Relaxed structures: Fm-3m ZrN(100) on P63/mmc La(0001)

8 cells of ZrN(100) on 7 of La(0001), with [01-1] along [1-100]; the film is strained by +1.3% and +0.3% in the plane and +0.0% along its normal. The learned potential PET-MAD placed the film on the substrate, for up to three pairs of terminations. DFT then relaxed up to 6 Å on each side of the interface, with the rest of the substrate held and the rest of the film rigid, and the same atoms of each slab alone.

The strained slab of Fm-3m ZrN(100) alone (48 N and 48 Zr atoms), relaxed in r2SCAN+rVV10:
96
Lattice="0 6.4957 0 -13.1259 -3.2478 0 0 0 25.6" pbc="T T F"
N -10.265 -0.289 7.043
N -6.983 -0.289 7.043
N -3.702 -0.289 7.042
N -10.265 2.959 7.043
N -6.983 2.959 7.043
N -3.702 2.959 7.043
N -0.42 2.959 7.043
N -0.42 6.207 7.043
Zr -11.906 -1.913 7.213
Zr -8.624 -1.913 7.213
Zr -11.906 1.335 7.213
Zr -8.625 1.335 7.213
Zr -5.343 1.335 7.213
Zr -2.061 1.335 7.213
Zr -5.343 4.583 7.213
Zr -2.062 4.583 7.213
N -11.906 -1.913 9.361
N -8.625 -1.913 9.361
Zr -10.265 -0.288 9.395
Zr -6.984 -0.289 9.395
Zr -3.703 -0.288 9.395
N -11.906 1.335 9.361
N -8.625 1.335 9.361
N -5.343 1.335 9.361
N -2.062 1.335 9.361
Zr -10.265 2.959 9.395
Zr -6.984 2.959 9.395
Zr -3.702 2.959 9.395
Zr -0.421 2.959 9.395
N -5.343 4.583 9.361
N -2.062 4.583 9.361
Zr -0.421 6.207 9.395
Zr -11.906 -1.913 11.656
Zr -8.625 -1.913 11.656
N -10.266 -0.289 11.656
N -6.984 -0.289 11.656
N -3.703 -0.289 11.656
Zr -11.906 1.335 11.656
Zr -8.625 1.335 11.656
Zr -5.343 1.335 11.656
Zr -2.062 1.335 11.656
N -10.266 2.959 11.656
N -6.984 2.959 11.656
N -3.703 2.959 11.656
N -0.421 2.959 11.656
Zr -5.343 4.583 11.656
Zr -2.062 4.583 11.656
N -0.421 6.207 11.656
N -11.906 -1.913 13.945
N -8.625 -1.913 13.945
Zr -10.266 -0.289 13.945
Zr -6.984 -0.289 13.945
Zr -3.703 -0.289 13.945
N -11.906 1.335 13.945
N -8.625 1.335 13.945
N -5.343 1.335 13.945
N -2.062 1.335 13.945
Zr -10.266 2.959 13.945
Zr -6.984 2.959 13.945
Zr -3.703 2.959 13.945
Zr -0.421 2.959 13.945
N -5.343 4.583 13.945
N -2.062 4.583 13.945
Zr -0.421 6.207 13.945
Zr -11.907 -1.914 16.216
Zr -8.625 -1.914 16.216
N -10.263 -0.289 16.249
N -6.982 -0.289 16.249
N -3.7 -0.289 16.249
Zr -11.907 1.334 16.216
Zr -8.625 1.334 16.216
Zr -5.344 1.334 16.216
Zr -2.062 1.334 16.216
N -10.263 2.958 16.249
N -6.982 2.958 16.249
N -3.7 2.958 16.249
N -0.419 2.958 16.249
Zr -5.344 4.582 16.216
Zr -2.062 4.582 16.216
N -0.419 6.206 16.249
Zr -10.264 -0.288 18.394
Zr -6.983 -0.288 18.394
Zr -3.701 -0.288 18.394
Zr -10.264 2.96 18.394
Zr -6.983 2.959 18.394
Zr -3.701 2.959 18.394
Zr -0.42 2.96 18.394
Zr -0.42 6.207 18.394
N -11.902 -1.912 18.589
N -8.62 -1.912 18.589
N -11.902 1.336 18.589
N -8.62 1.336 18.589
N -5.339 1.336 18.589
N -2.057 1.336 18.589
N -5.339 4.584 18.589
N -2.057 4.584 18.589
